Relaxed structures from a DFT study of these cases:
- bis(ethylcyclopentadienyl)ruthenium adsorbed on a full inhibitor layer of pyridine (bound by pyridine → C5H4N* + ½ H2; 4.7 per nm²) on bare W(110)
- the reaction Ru(EtCp)2 → C14H17Ru* + H* (by C-H scission; Ru(EtCp)2 = bis(ethylcyclopentadienyl)ruthenium) at a full inhibitor layer of pyridine (bound by pyridine → C5H4N* + ½ H2; 4.7 per nm²) on bare W(110)
- the reaction [C5H4N]* + Ru(EtCp)2 → EtCp* + [C5H4N]Ru(EtCp)* (Ru(EtCp)2 = bis(ethylcyclopentadienyl)ruthenium) at a full inhibitor layer of pyridine (bound by pyridine → C5H4N* + ½ H2; 4.7 per nm²) on bare W(110)
- the reaction Ru(EtCp)2 → Ru(EtCp)* + EtCp* (Ru(EtCp)2 = bis(ethylcyclopentadienyl)ruthenium) at a full inhibitor layer of pyridine (bound by pyridine → C5H4N* + ½ H2; 4.7 per nm²) on bare W(110)
- bis(ethylcyclopentadienyl)ruthenium adsorbed on a full inhibitor layer of pyridine (bound by pyridine → C5H4N* + ½ H2; 4.7 per nm²), less one molecule per cell, on bare W(110)
- the reaction Ru(EtCp)2 → C14H17Ru* + H* (by C-H scission; Ru(EtCp)2 = bis(ethylcyclopentadienyl)ruthenium) at a full inhibitor layer of pyridine (bound by pyridine → C5H4N* + ½ H2; 4.7 per nm²), less one molecule per cell, on bare W(110)
- the reaction Ru(EtCp)2 → Ru(EtCp)* + EtCp* (Ru(EtCp)2 = bis(ethylcyclopentadienyl)ruthenium) at a full inhibitor layer of pyridine (bound by pyridine → C5H4N* + ½ H2; 4.7 per nm²), less one molecule per cell, on bare W(110)
- the reaction [C5H4N]* + Ru(EtCp)2 → EtCp* + [C5H4N]Ru(EtCp)* (Ru(EtCp)2 = bis(ethylcyclopentadienyl)ruthenium) at a full inhibitor layer of pyridine (bound by pyridine → C5H4N* + ½ H2; 4.7 per nm²), less one molecule per cell, on bare W(110)

They can include metastable forms and reference structures, such as a clean host or a free molecule. Learned potentials proposed many of the starting structures, and made any amorphous part.

A slab (C44H42N6RuW84), relaxed in r2SCAN+rVV10 with the first 42 atoms held:
177
Lattice="12.9382 0 0 -5.9863 11.47 0 0 0 30" pbc="T T F"
W 3.862 0.273 6
W 11.586 0.819 6
W 6.373 1.365 6
W 1.159 1.912 6
W 8.883 2.458 6
W 3.669 3.004 6
W -1.545 3.55 6
W 6.179 4.096 6
W 0.965 4.643 6
W 8.69 5.189 6
W 3.476 5.735 6
W -1.738 6.281 6
W 5.986 6.827 6
W 0.772 7.374 6
W 8.497 7.92 6
W 3.283 8.466 6
W -1.931 9.012 6
W 5.793 9.558 6
W 0.579 10.104 6
W -4.635 10.651 6
W 3.09 11.197 6
W 0 0 8.235
W 7.724 0.546 8.235
W 2.51 1.092 8.235
W 10.235 1.639 8.235
W 5.021 2.185 8.235
W -0.193 2.731 8.235
W 7.531 3.277 8.235
W 2.317 3.823 8.235
W 10.042 4.37 8.235
W 4.828 4.916 8.235
W -0.386 5.462 8.235
W 7.338 6.008 8.235
W 2.124 6.554 8.235
W -3.09 7.101 8.235
W 4.635 7.647 8.235
W -0.579 8.193 8.235
W 7.145 8.739 8.235
W 1.931 9.285 8.235
W -3.283 9.832 8.235
W 4.441 10.378 8.235
W -0.772 10.924 8.235
W 3.664 3.03 10.446
W 0.974 4.633 10.444
W 3.123 11.174 10.434
W 3.869 0.288 10.495
W 11.586 0.805 10.485
W 6.397 1.36 10.497
W 1.157 1.901 10.473
W 8.88 2.445 10.465
W -1.547 3.549 10.482
W 6.182 4.058 10.47
W 8.68 5.182 10.487
W 3.474 5.738 10.47
W -1.746 6.286 10.464
W 5.993 6.821 10.488
W 0.762 7.394 10.462
W 8.504 7.94 10.471
W 3.298 8.462 10.48
W -1.906 9.017 10.473
W 5.813 9.541 10.456
W 0.579 10.109 10.481
W -4.623 10.629 10.459
W 7.854 0.511 12.646
W 2.477 1.13 12.622
W 2.239 3.855 12.635
W -0.392 5.472 12.622
W 7.303 6.015 12.62
W 2.118 6.601 12.641
W -3.098 7.127 12.642
W 10.26 1.649 12.659
W 4.865 2.254 12.706
W -0.194 2.805 12.678
W 9.974 4.395 12.668
W 4.875 4.923 12.705
W 4.638 7.644 12.653
W -0.578 8.213 12.666
W 7.107 8.696 12.73
W 1.895 9.268 12.703
W -3.242 9.882 12.718
W 4.454 10.369 12.683
W -0.829 10.93 12.705
W 6.924 11.463 12.652
W 7.544 3.306 12.769
C 6.875 1.486 14.206
C 3.787 5.986 14.247
N 5.566 0.937 14.307
N 2.536 5.247 14.321
N -2.655 5.801 14.334
C -1.358 6.44 14.26
C -0.268 1.185 14.423
N 11.494 1.967 14.437
C 2.452 10.135 14.621
C -3.948 9.528 14.711
N 3.791 10.455 14.727
C 4.562 1.819 14.791
C 4.929 3.243 14.85
N 7.675 9.137 14.776
C 7.281 2.645 14.98
C 6.303 3.622 15.176
H 3.712 1.392 15.314
H 4.154 3.86 15.28
H 8.26 2.69 15.438
H 10.31 3.353 15.448
C 4.198 6.673 15.442
H 5.183 7.124 15.429
C -0.928 7.173 15.42
H 0.064 7.616 15.398
C 11.187 2.725 15.549
H 0.907 4.664 15.481
C 1.809 5.265 15.502
H 8.597 5.367 15.473
C 9.549 5.887 15.506
H 1.439 0.604 15.604
C 0.532 1.201 15.608
H 0.617 9.995 15.724
H 6.478 4.525 15.752
C 1.683 10.189 15.8
H 5.982 8.776 15.889
C 7.025 9.056 15.944
C -3.29 9.811 15.924
H -2.247 10.107 15.891
C 4.351 10.794 15.897
H 5.4 11.056 15.871
C 2.209 5.962 16.599
C -2.934 6.542 16.607
C 3.438 6.681 16.576
C -1.68 7.209 16.562
C 0.144 1.866 16.741
C -1.026 2.664 16.701
C 2.261 10.505 17.018
H 5.677 0.767 17.055
C 7.635 9.357 17.147
C -3.962 9.743 17.132
C 3.622 10.814 17.069
H 3.095 2.788 17.441
H -1.315 7.728 17.441
H 1.592 5.932 17.487
H 9.388 6.57 17.497
H 3.783 7.201 17.463
H 0.738 1.804 17.647
H -1.344 3.25 17.554
H 8.592 4.09 17.562
H 4.756 3.256 17.701
C 5.099 0.528 17.937
H 1.662 10.557 17.92
H 4.112 11.095 17.993
H 8.605 1.682 18.077
H 6.972 3.613 18.091
H 7.066 9.3 18.066
H -3.45 9.995 18.053
C 3.886 2.824 18.204
H -0.349 9.855 18.336
C 8.011 3.724 18.411
C 4.218 1.427 18.626
C -0.899 10.74 18.619
C 8.564 2.396 18.904
H 3.299 4.75 18.99
H 9.603 2.536 19.232
H 8.048 4.489 19.19
C 3.439 3.729 19.344
C 3.672 0.711 19.742
C -1.779 10.855 19.741
H 2.492 3.394 19.773
Ru 5.838 0.794 19.969
C 7.79 1.799 20.039
H 4.183 3.734 20.143
H 2.551 11.158 20.105
C 7.912 0.459 20.532
H 2.986 1.112 20.474
H -1.999 10.079 20.459
H 6.553 3.505 20.798
C 6.867 2.477 20.901
C 7.081 0.315 21.686
C 6.429 1.566 21.912
H 0.97 10.887 22.273
H 5.724 1.783 22.701

A slab (C44H42N6RuW84), relaxed in r2SCAN+rVV10 with the first 42 atoms held:
177
Lattice="12.9382 0 0 -5.9863 11.47 0 0 0 30" pbc="T T F"
W 3.862 0.273 6
W 11.586 0.819 6
W 6.373 1.365 6
W 1.159 1.912 6
W 8.883 2.458 6
W 3.669 3.004 6
W -1.545 3.55 6
W 6.179 4.096 6
W 0.965 4.643 6
W 8.69 5.189 6
W 3.476 5.735 6
W -1.738 6.281 6
W 5.986 6.827 6
W 0.772 7.374 6
W 8.497 7.92 6
W 3.283 8.466 6
W -1.931 9.012 6
W 5.793 9.558 6
W 0.579 10.104 6
W -4.635 10.651 6
W 3.09 11.197 6
W 0 0 8.235
W 7.724 0.546 8.235
W 2.51 1.092 8.235
W 10.235 1.639 8.235
W 5.021 2.185 8.235
W -0.193 2.731 8.235
W 7.531 3.277 8.235
W 2.317 3.823 8.235
W 10.042 4.37 8.235
W 4.828 4.916 8.235
W -0.386 5.462 8.235
W 7.338 6.008 8.235
W 2.124 6.554 8.235
W -3.09 7.101 8.235
W 4.635 7.647 8.235
W -0.579 8.193 8.235
W 7.145 8.739 8.235
W 1.931 9.285 8.235
W -3.283 9.832 8.235
W 4.441 10.378 8.235
W -0.772 10.924 8.235
W 3.672 3.028 10.446
W 5.799 9.532 10.446
W -4.635 10.622 10.437
W 3.855 0.278 10.466
W 11.579 0.81 10.487
W 6.375 1.361 10.476
W 1.159 1.911 10.483
W 8.876 2.46 10.475
W -1.545 3.545 10.5
W 6.222 4.096 10.457
W 0.965 4.63 10.483
W 8.701 5.194 10.489
W 3.476 5.734 10.47
W -1.747 6.28 10.479
W 5.989 6.83 10.489
W 0.755 7.379 10.453
W 8.485 7.909 10.498
W 3.281 8.472 10.466
W -1.917 9.007 10.455
W 0.576 10.117 10.471
W 3.109 11.189 10.462
W 2.503 1.103 12.566
W 5.039 2.183 12.622
W 4.851 4.854 12.607
W 2.07 6.625 12.614
W -0.59 8.209 12.635
W 6.93 11.431 12.626
W 7.821 0.549 12.701
W 10.277 1.668 12.706
W -0.159 2.764 12.697
W 7.552 3.275 12.656
W 2.306 3.798 12.707
W 10.016 4.391 12.656
W -0.361 5.452 12.659
W -3.106 7.121 12.675
W 4.57 7.646 12.709
W 7.1 8.719 12.716
W 1.866 9.32 12.668
W -3.262 9.856 12.678
W 4.447 10.369 12.665
W -0.837 10.903 12.662
W 7.297 5.947 12.839
H 6.194 7.4 13.723
N 3.6 5.062 14.233
C -1.256 6.777 14.231
N 5.459 0.83 14.303
C 6.71 1.561 14.276
N -2.267 5.755 14.339
C 3.497 6.495 14.299
C -0.215 1.114 14.416
N 11.511 1.827 14.496
C 2.354 10.375 14.527
C -3.868 9.393 14.681
N 3.729 10.55 14.669
N 7.727 9.121 14.756
C 2.884 4.204 15.065
C 7.229 5.647 15.064
H 3.309 3.215 15.188
H 3.734 0.334 15.35
H 7.746 4.714 15.288
C 2.619 6.977 15.284
H 0 8.118 15.345
C 4.667 0.876 15.441
H 7.929 6.446 15.363
C -0.8 7.39 15.438
H 2.559 8.048 15.428
H 1.54 0.533 15.51
C 7.103 2.178 15.512
H 8.088 2.629 15.541
C 0.601 1.073 15.583
H 9.492 4.656 15.643
C -2.701 5.43 15.612
H 0.497 10.324 15.594
C 11.143 2.389 15.692
H 10.183 2.878 15.679
H 5.315 6.465 15.712
C 1.571 10.427 15.697
H -2.089 9.668 15.841
H 5.48 4.732 15.897
H 6.045 8.761 15.883
C 7.098 9.017 15.931
C -3.158 9.51 15.887
C 4.283 10.765 15.874
H 5.355 10.915 15.89
C 6.016 5.68 15.998
C 2.053 4.756 16.061
C 1.943 6.115 16.188
C 5.067 1.479 16.587
C 6.33 2.135 16.635
H 1.532 4.081 16.729
C -2.28 6.049 16.744
C -1.309 7.07 16.662
C 0.19 1.602 16.779
C -1.048 2.279 16.828
C 2.143 10.612 16.944
H 1.337 6.545 16.974
C 3.526 10.791 17.03
C 7.753 9.23 17.132
C -3.813 9.47 17.106
C 6.384 5.911 17.438
H 4.422 1.429 17.454
H 6.662 2.595 17.558
H -0.949 7.564 17.558
H 0.801 1.502 17.67
H 11.517 2.711 17.749
H -2.71 5.75 17.692
H 1.523 10.645 17.833
H 3.574 3.405 17.87
H 7.965 4.388 17.872
H 5.093 7.652 17.971
H -3.264 9.613 18.031
H 4.019 10.965 17.979
H 7.208 9.169 18.061
C 7.374 5.227 18.213
C 5.867 6.957 18.268
C 3.846 3.698 18.872
H 2.601 5.529 19.19
Ru 5.467 5.089 19.289
H 5.368 2.167 19.498
C 7.491 5.863 19.489
C 6.551 6.94 19.525
C 3.33 4.831 19.572
C 4.802 3.06 19.723
H 8.173 5.585 20.279
H 6.392 7.619 20.35
C 3.966 4.886 20.85
C 4.884 3.791 20.952
H 3.793 5.638 21.606
H 6.589 2.858 21.785
C 5.716 3.415 22.138
H 6.723 5.313 22.376
H 5.143 2.72 22.764
C 6.164 4.599 22.985
H 5.311 5.126 23.415
H 6.798 4.271 23.81

A slab (C44H42N6RuW84), relaxed in r2SCAN+rVV10 with the first 42 atoms held:
177
Lattice="12.9382 0 0 -5.9863 11.47 0 0 0 30" pbc="T T F"
W 3.862 0.273 6
W 11.586 0.819 6
W 6.373 1.365 6
W 1.159 1.912 6
W 8.883 2.458 6
W 3.669 3.004 6
W -1.545 3.55 6
W 6.179 4.096 6
W 0.965 4.643 6
W 8.69 5.189 6
W 3.476 5.735 6
W -1.738 6.281 6
W 5.986 6.827 6
W 0.772 7.374 6
W 8.497 7.92 6
W 3.283 8.466 6
W -1.931 9.012 6
W 5.793 9.558 6
W 0.579 10.104 6
W -4.635 10.651 6
W 3.09 11.197 6
W 0 0 8.235
W 7.724 0.546 8.235
W 2.51 1.092 8.235
W 10.235 1.639 8.235
W 5.021 2.185 8.235
W -0.193 2.731 8.235
W 7.531 3.277 8.235
W 2.317 3.823 8.235
W 10.042 4.37 8.235
W 4.828 4.916 8.235
W -0.386 5.462 8.235
W 7.338 6.008 8.235
W 2.124 6.554 8.235
W -3.09 7.101 8.235
W 4.635 7.647 8.235
W -0.579 8.193 8.235
W 7.145 8.739 8.235
W 1.931 9.285 8.235
W -3.283 9.832 8.235
W 4.441 10.378 8.235
W -0.772 10.924 8.235
W 0.983 4.617 10.444
W 3.857 0.276 10.478
W 11.583 0.812 10.487
W 6.381 1.37 10.497
W 1.159 1.9 10.469
W 8.877 2.45 10.473
W 3.681 3.039 10.477
W -1.546 3.55 10.495
W 6.184 4.089 10.498
W 8.688 5.184 10.491
W 3.468 5.737 10.463
W -1.745 6.281 10.467
W 5.982 6.819 10.482
W 0.756 7.381 10.45
W 8.501 7.934 10.465
W 3.287 8.467 10.464
W -1.913 9.007 10.467
W 5.805 9.547 10.451
W 0.578 10.109 10.47
W -4.632 10.624 10.454
W 3.114 11.191 10.457
W 12.909 0.007 12.644
W 2.499 1.11 12.575
W 2.342 3.836 12.638
W -0.344 5.454 12.618
W 7.32 6.062 12.611
W 2.114 6.588 12.602
W 4.649 7.622 12.647
W -0.576 8.21 12.646
W 7.81 0.543 12.698
W 10.253 1.679 12.689
W 5.017 2.158 12.666
W -0.17 2.795 12.681
W 9.984 4.399 12.667
W -3.095 7.117 12.679
W 1.869 9.295 12.662
W -3.258 9.862 12.71
W 4.438 10.41 12.683
W -0.841 10.892 12.677
W 7.49 3.278 12.752
W 4.918 4.877 12.787
W 7.122 8.722 12.751
H 5.419 8.932 13.74
C -1.251 6.483 14.236
N 5.428 0.782 14.333
C 6.727 1.414 14.348
N 3.062 5.175 14.258
C 3.608 6.522 14.269
C -0.252 1.171 14.431
N -2.536 5.829 14.368
N 11.521 1.97 14.452
C 6.534 4.866 14.491
C 2.351 10.285 14.543
H 7.351 4.064 14.626
H 7.149 5.829 14.619
C -3.873 9.408 14.713
N 3.689 10.626 14.692
N 7.725 9.116 14.787
H 3.619 0.459 15.307
H 2.151 3.62 15.339
H 0.277 7.579 15.306
C 2.484 4.653 15.419
C -0.711 7.138 15.394
C 4.628 0.821 15.464
H 10.342 3.338 15.486
C 3.46 7.225 15.517
H 3.845 8.236 15.549
H 1.424 0.518 15.612
C 0.537 1.143 15.622
C 7.224 1.763 15.648
C 11.222 2.713 15.575
C 9.811 5.801 15.615
H 0.528 9.917 15.612
H 8.257 2.09 15.707
H 8.883 5.25 15.672
C 1.583 10.147 15.717
C 5.785 4.75 15.85
H 4.921 5.402 15.838
H 5.415 3.728 15.93
H 6.03 8.798 15.911
C -3.173 9.553 15.925
H -2.103 9.706 15.885
C 4.232 10.836 15.903
H 5.277 11.12 15.92
C 7.082 9.052 15.96
C 2.319 5.38 16.55
C 2.82 6.706 16.604
C -1.345 7.083 16.602
C 5.119 1.178 16.676
C -0.99 2.632 16.725
C -2.576 6.385 16.713
C 6.48 1.584 16.779
C 0.164 1.811 16.759
C 2.152 10.302 16.967
C 6.553 5.141 17.084
C -3.839 9.535 17.138
C 3.499 10.667 17.064
C 7.724 9.296 17.158
H 1.811 4.929 17.393
H 4.473 1.129 17.542
H 8.053 3.518 17.498
H 5.554 7.083 17.542
H 2.694 7.309 17.496
H -0.894 7.536 17.478
H -1.301 3.213 17.584
H 0.752 1.727 17.667
H -3.103 6.317 17.654
H 6.907 1.773 17.755
C 7.599 4.451 17.789
C 6.303 6.353 17.811
H 1.552 10.172 17.861
H 3.978 10.833 18.021
H 7.163 9.268 18.082
H -3.295 9.691 18.064
H 3.532 3.236 18.207
C 7.976 5.228 18.928
C 7.17 6.408 18.942
C 4.035 3.529 19.117
Ru 5.886 4.673 19.119
H 5.413 1.811 19.521
H 8.746 4.974 19.642
H 3.146 5.538 19.564
H 7.214 7.198 19.677
C 5.041 2.783 19.806
C 3.835 4.752 19.83
H 8.074 2.638 20.594
C 5.476 3.537 20.943
C 4.722 4.755 20.952
H 7.126 1.234 21.087
C 7.553 2.176 21.436
H 4.816 5.543 21.684
C 6.475 3.11 21.972
H 8.284 1.938 22.21
H 6.937 4.004 22.401
H 5.946 2.616 22.797

A slab (C30H24N6W84), relaxed in r2SCAN+rVV10 with the first 42 atoms held:
144
Lattice="12.9382 0 0 -5.9863 11.47 0 0 0 25" pbc="T T F"
W 3.862 0.273 6
W 11.586 0.819 6
W 6.373 1.365 6
W 1.159 1.912 6
W 8.883 2.458 6
W 3.669 3.004 6
W -1.545 3.55 6
W 6.179 4.096 6
W 0.965 4.643 6
W 8.69 5.189 6
W 3.476 5.735 6
W -1.738 6.281 6
W 5.986 6.827 6
W 0.772 7.374 6
W 8.497 7.92 6
W 3.283 8.466 6
W -1.931 9.012 6
W 5.793 9.558 6
W 0.579 10.104 6
W -4.635 10.651 6
W 3.09 11.197 6
W 0 0 8.235
W 7.724 0.546 8.235
W 2.51 1.092 8.235
W 10.235 1.639 8.235
W 5.021 2.185 8.235
W -0.193 2.731 8.235
W 7.531 3.277 8.235
W 2.317 3.823 8.235
W 10.042 4.37 8.235
W 4.828 4.916 8.235
W -0.386 5.462 8.235
W 7.338 6.008 8.235
W 2.124 6.554 8.235
W -3.09 7.101 8.235
W 4.635 7.647 8.235
W -0.579 8.193 8.235
W 7.145 8.739 8.235
W 1.931 9.285 8.235
W -3.283 9.832 8.235
W 4.441 10.378 8.235
W -0.772 10.924 8.235
W 0.983 4.624 10.444
W 5.806 9.546 10.441
W 3.857 0.276 10.483
W 11.579 0.811 10.493
W 6.373 1.359 10.486
W 1.157 1.899 10.47
W 8.871 2.451 10.477
W 3.673 3.03 10.454
W -1.542 3.55 10.493
W 6.189 4.086 10.474
W 8.69 5.192 10.482
W 3.482 5.741 10.471
W -1.744 6.281 10.475
W 5.992 6.827 10.481
W 0.759 7.376 10.468
W 8.504 7.936 10.469
W 3.288 8.469 10.473
W -1.91 9.012 10.473
W 0.577 10.112 10.488
W -4.63 10.624 10.451
W 3.108 11.187 10.46
W 2.496 1.111 12.578
W 5.026 2.203 12.633
W 2.314 3.835 12.627
W 7.295 5.988 12.604
W 2.094 6.606 12.641
W 6.923 11.447 12.644
W 7.819 0.547 12.705
W 10.258 1.677 12.697
W -0.168 2.798 12.678
W 7.524 3.291 12.678
W 9.963 4.387 12.669
W 4.847 4.904 12.694
W -0.351 5.462 12.65
W -3.085 7.122 12.669
W 4.648 7.632 12.658
W -0.584 8.218 12.66
W 7.118 8.695 12.711
W 1.866 9.298 12.688
W -3.257 9.868 12.72
W 4.455 10.359 12.666
W -0.842 10.914 12.71
N 5.468 0.88 14.343
C 6.732 1.584 14.26
N 3.17 5.075 14.265
C -1.345 6.393 14.288
C 3.688 6.419 14.255
C -0.243 1.149 14.42
N 11.543 1.965 14.445
N -2.655 5.78 14.351
C 2.362 10.346 14.54
C -3.92 9.365 14.704
N 3.735 10.549 14.666
N 7.7 8.98 14.775
H 3.717 0.566 15.422
C 4.659 1.102 15.448
C 7.136 2.339 15.416
H 8.141 2.749 15.418
H 2.452 3.469 15.4
H 10.396 3.36 15.484
C 2.808 4.491 15.477
H 8.603 5.313 15.492
C 9.58 5.786 15.545
C -0.856 7.001 15.497
C 3.74 7.086 15.525
H 0.138 7.437 15.473
H 4.053 8.124 15.52
H 1.425 0.464 15.595
C 0.547 1.102 15.61
C 11.257 2.71 15.57
H 0.518 10.255 15.622
C 1.587 10.404 15.714
H 6.052 8.47 15.897
C 7.08 8.806 15.948
C -3.23 9.545 15.918
H -2.175 9.789 15.879
C 4.301 10.788 15.863
H 5.374 10.935 15.865
C 5.047 1.865 16.508
C 6.326 2.478 16.51
C -0.96 2.605 16.721
C 2.875 5.154 16.656
C -2.843 6.31 16.686
C 3.348 6.493 16.686
C -1.562 6.934 16.663
C 0.179 1.764 16.752
C 2.166 10.643 16.948
C 3.549 10.843 17.02
C -3.88 9.419 17.133
C 7.714 9.04 17.154
H 4.371 1.976 17.347
H 6.661 3.04 17.374
H -1.26 3.187 17.583
H 2.554 4.65 17.559
H 9.507 6.275 17.594
H 3.37 7.048 17.617
H -1.145 7.345 17.576
H 0.762 1.662 17.66
H 1.555 10.69 17.842
H 4.044 11.048 17.961
H 7.171 8.908 18.081
H -3.343 9.588 18.061

A slab (C44H42N6RuW84), relaxed in r2SCAN+rVV10 with the first 42 atoms held:
177
Lattice="12.9382 0 0 -5.9863 11.47 0 0 0 30" pbc="T T F"
W 3.862 0.273 6
W 11.586 0.819 6
W 6.373 1.365 6
W 1.159 1.912 6
W 8.883 2.458 6
W 3.669 3.004 6
W -1.545 3.55 6
W 6.179 4.096 6
W 0.965 4.643 6
W 8.69 5.189 6
W 3.476 5.735 6
W -1.738 6.281 6
W 5.986 6.827 6
W 0.772 7.374 6
W 8.497 7.92 6
W 3.283 8.466 6
W -1.931 9.012 6
W 5.793 9.558 6
W 0.579 10.104 6
W -4.635 10.651 6
W 3.09 11.197 6
W 0 0 8.235
W 7.724 0.546 8.235
W 2.51 1.092 8.235
W 10.235 1.639 8.235
W 5.021 2.185 8.235
W -0.193 2.731 8.235
W 7.531 3.277 8.235
W 2.317 3.823 8.235
W 10.042 4.37 8.235
W 4.828 4.916 8.235
W -0.386 5.462 8.235
W 7.338 6.008 8.235
W 2.124 6.554 8.235
W -3.09 7.101 8.235
W 4.635 7.647 8.235
W -0.579 8.193 8.235
W 7.145 8.739 8.235
W 1.931 9.285 8.235
W -3.283 9.832 8.235
W 4.441 10.378 8.235
W -0.772 10.924 8.235
W -1.719 6.273 10.436
W 0.753 7.382 10.427
W 3.866 0.284 10.509
W 11.587 0.816 10.487
W 6.38 1.381 10.488
W 1.146 1.892 10.467
W 8.889 2.438 10.471
W 3.65 3.028 10.48
W -1.554 3.55 10.456
W 6.163 4.107 10.468
W 0.971 4.608 10.457
W 8.703 5.205 10.493
W 3.464 5.749 10.459
W 5.971 6.82 10.508
W 8.495 7.917 10.489
W 3.284 8.467 10.475
W -1.932 9.004 10.503
W 5.812 9.566 10.461
W 0.595 10.111 10.464
W -4.612 10.633 10.479
W 3.102 11.183 10.456
W 10.237 1.648 12.595
W 2.299 3.828 12.59
W 10.087 4.359 12.631
W -0.377 5.431 12.596
W 2.065 6.602 12.578
W 4.605 7.638 12.628
W -0.584 8.179 12.645
W 1.9 9.338 12.626
W 2.5 1.1 12.713
W 4.995 2.193 12.666
W -0.159 2.725 12.722
W 7.605 3.382 12.659
W 7.295 6.02 12.705
W 7.181 8.756 12.657
W -3.267 9.85 12.703
W 4.442 10.337 12.653
W -0.769 10.856 12.728
W 6.968 11.424 12.706
W 7.623 0.589 12.779
W -3.067 7.127 12.767
W 4.852 4.869 12.856
N 2.905 5.229 14.202
C 3.546 6.528 14.231
C -1.135 6.732 14.249
C 2.699 10.633 14.245
N 9.57 0.306 14.254
C 6.908 1.921 14.327
N -2.102 5.663 14.264
N 7.435 7.408 14.395
C 8.788 7.78 14.483
N 5.506 2.023 14.636
Ru 4.244 0.43 14.719
C 0.032 0.735 14.722
N -0.056 2.104 14.794
C 7.703 3.021 14.832
C 4.934 3.297 14.8
C 7.153 4.345 14.885
C 5.7 4.5 14.962
H 8.695 2.816 15.203
H 3.958 3.243 15.251
H 1.92 3.726 15.276
H 5.588 7.225 15.301
H 10.587 1.7 15.431
H 9.692 4.372 15.446
C 2.356 4.714 15.382
H 7.75 5.114 15.364
C 9.931 0.84 15.486
C -2.469 5.123 15.495
C -0.475 7.003 15.495
C 3.462 7.222 15.488
C 6.615 7.471 15.495
H 0.357 7.697 15.456
H 3.853 8.232 15.509
H 1.593 9.294 15.514
C 2.281 10.132 15.523
H 5.31 5.201 15.694
C -3.666 8.014 15.797
C 12.856 0.02 15.927
H -0.226 3.825 15.914
H -2.612 8.178 15.916
H 6.878 10.407 15.888
C -0.18 2.746 15.965
H -3.875 10.369 16.001
H -1.305 9.397 16.065
C -1.647 10.387 16.313
C -2.986 10.909 16.263
C 2.344 5.387 16.555
C 2.9 6.691 16.61
C 9.506 0.346 16.674
C -1.883 5.471 16.666
C -0.812 6.4 16.672
C 7.083 7.733 16.744
C 2.679 10.676 16.704
C 3.028 0.77 16.794
C -0.813 11.435 16.753
H 0.261 11.397 16.85
H 2.177 1.419 16.924
C 8.47 7.964 16.904
C -0.228 0.674 17.142
C 4.352 1.093 17.101
C -0.263 2.068 17.17
H 5.789 2.652 17.248
H 1.859 4.957 17.424
H 2.824 7.268 17.524
H 9.834 0.83 17.584
H 4.14 3.15 17.615
H -2.202 5.008 17.591
H -0.282 6.612 17.594
H 6.4 7.729 17.584
H 2.337 10.264 17.647
C 4.863 2.339 17.741
H -4.04 8.095 17.891
H 12.631 0.105 18.062
H -0.355 2.63 18.092
H 0.002 9.461 18.619
H -2.464 9.277 18.964
C 5.138 2.119 19.233
H 5.864 1.317 19.381
C -0.397 9.149 19.597
H -1.836 10.774 19.64
H 5.536 3.027 19.687
C 0.954 6.942 19.721
H 1.939 7.392 19.696
C -0.276 7.666 19.732
C -1.813 9.688 19.74
H 4.225 1.844 19.762
H 1.384 4.78 19.939
C 0.663 5.584 19.852
C -1.322 6.725 19.875
H -2.377 6.955 19.932
C -0.754 5.448 19.951
H -1.29 4.519 20.103
H 0.256 9.633 20.336
H -2.236 9.421 20.711
